Relaxed structures from a DFT study of the reaction CBr4(g) → CBr3* + Br* (dissociative adsorption) at the two atoms of one dimer (bare As and bare As) on clean GaAs(001)-c(4×4)β

They can include metastable forms and reference structures, such as a clean host or a free molecule. Learned potentials proposed many of the starting structures, and made any amorphous part.

A slab (As38Br4CGa24H12), relaxed in r2SCAN+rVV10 with the first 28 atoms held:
79
Lattice="11.2954 0 0 0 11.2954 0 0 0 27.5" pbc="T T F"
H 0.589 0.589 6
H 6.237 0.589 6
H 2.235 2.235 6
H 7.882 2.235 6
H 5.058 5.058 6
H 10.706 5.058 6
H 0.589 6.237 6
H 6.237 6.237 6
H 2.235 7.882 6
H 7.882 7.882 6
H 5.058 10.706 6
H 10.706 10.706 6
As 1.412 1.412 6.994
As 7.06 1.412 6.994
As 4.236 4.236 6.994
As 9.883 4.236 6.994
As 1.412 7.06 6.994
As 7.06 7.06 6.994
As 4.236 9.883 6.994
As 9.883 9.883 6.994
Ga 2.824 0 8.406
Ga 8.472 0 8.406
Ga 0 2.824 8.406
Ga 5.648 2.824 8.406
Ga 2.824 5.648 8.406
Ga 8.472 5.648 8.406
Ga 0 8.472 8.406
Ga 5.648 8.472 8.406
As 9.874 1.433 9.82
As 4.225 1.472 9.815
As 1.467 4.226 9.826
As 7.088 4.205 9.812
As 4.217 7.082 9.821
As 9.879 7.112 9.808
As 1.434 9.873 9.81
As 7.108 9.891 9.825
Ga 0.041 0.034 11.225
Ga 5.68 0.058 11.19
Ga 5.63 5.608 11.203
Ga 0.035 5.694 11.178
Ga 2.881 8.544 11.244
Ga 2.92 2.911 11.301
Ga 8.538 2.881 11.252
Ga 8.602 8.596 11.257
As 7.111 7.088 12.461
As 1.48 1.447 12.599
As 9.985 4.259 12.609
As 1.446 7.104 12.625
As 4.244 10.004 12.604
As 7.087 1.476 12.66
As 4.275 4.291 12.819
As 9.976 9.961 12.779
Ga 5.616 8.428 13.796
Ga 8.505 5.697 13.856
Ga 0.124 2.874 14.035
Ga 2.855 0.076 14.102
Ga 8.627 0.253 14.116
Ga 0.317 8.668 14.134
Ga 5.609 2.707 14.206
Ga 2.713 5.699 14.183
As 6.978 9.86 15.243
As 9.978 6.983 15.334
As 4.397 7.105 15.381
As 7.231 4.368 15.465
As 10.097 1.52 15.579
As 1.445 4.158 15.632
As 4.172 1.4 15.697
As 1.528 10.075 15.703
As 8.036 7.948 16.536
As 9.032 3.337 16.828
As 10.86 5.178 16.832
As 3.433 8.91 16.769
As 5.255 10.76 16.79
As 6.355 6.058 17.154
Br 9.416 10.564 17.676
C 8.686 8.827 18.248
Br 10.088 7.819 19.106
Br 7.569 5.138 19.17
Br 7.138 9.027 19.405
